Relaxed crystal structures

SrPt5 (P6/mmm), relaxed in PBE:
{"group": "P6/mmm", "cell": {"a": 5.487, "c": 4.397}, "sites": [["Sr", "1a", 0, 0, 0], ["Pt", "2c", "1/3", "2/3", 0], ["Pt", "3g", 0.5, 0, 0.5]]}

LaPd2Al3 (P6/mmm), relaxed in PBE:
{"group": "P6/mmm", "cell": {"a": 5.529, "c": 4.272}, "sites": [["La", "1a", 0, 0, 0], ["Pd", "2c", "1/3", "2/3", 0], ["Al", "3g", 0.5, 0, 0.5]]}

LaPt2Al3 (P6/mmm), relaxed in PBE:
{"group": "P6/mmm", "cell": {"a": 5.572, "c": 4.204}, "sites": [["La", "1a", 0, 0, 0], ["Pt", "2c", "1/3", "2/3", 0], ["Al", "3g", 0.5, 0, 0.5]]}

YPd2Al3 (P6/mmm), relaxed in PBE:
{"group": "P6/mmm", "cell": {"a": 5.394, "c": 4.226}, "sites": [["Y", "1a", 0, 0, 0], ["Pd", "2c", "1/3", "2/3", 0], ["Al", "3g", 0.5, 0, 0.5]]}

LaRh3Si2 (P6/mmm), relaxed in PBE:
{"group": "P6/mmm", "cell": {"a": 5.648, "c": 3.66}, "sites": [["La", "1a", 0, 0, 0], ["Si", "2c", "1/3", "2/3", 0], ["Rh", "3g", 0.5, 0, 0.5]]}

RhSi (P213), relaxed in PBE:
{"group": "P2_13", "cell": {"a": 4.718}, "sites": [["Rh", "4a", 0.1524, 0.1524, 0.1524], ["Si", "4a", 0.842, 0.842, 0.842]]}

LaPt3Be2 (P6/mmm), relaxed in PBE:
{"group": "P6/mmm", "cell": {"a": 5.548, "c": 3.567}, "sites": [["La", "1a", 0, 0, 0], ["Be", "2c", "1/3", "2/3", 0], ["Pt", "3g", 0.5, 0, 0.5]]}

BaPt3Al2 (P6/mmm), relaxed in PBE:
{"group": "P6/mmm", "cell": {"a": 5.829, "c": 3.951}, "sites": [["Ba", "1a", 0, 0, 0], ["Al", "2c", "1/3", "2/3", 0], ["Pt", "3g", 0.5, 0, 0.5]]}

YPt3Be2 (P6/mmm), relaxed in PBE:
{"group": "P6/mmm", "cell": {"a": 5.462, "c": 3.513}, "sites": [["Y", "1a", 0, 0, 0], ["Be", "2c", "1/3", "2/3", 0], ["Pt", "3g", 0.5, 0, 0.5]]}

TbPt3Be2 (P6/mmm), relaxed in PBE:
{"group": "P6/mmm", "cell": {"a": 5.465, "c": 3.517}, "sites": [["Tb", "1a", 0, 0, 0], ["Be", "2c", "1/3", "2/3", 0], ["Pt", "3g", 0.5, 0, 0.5]]}
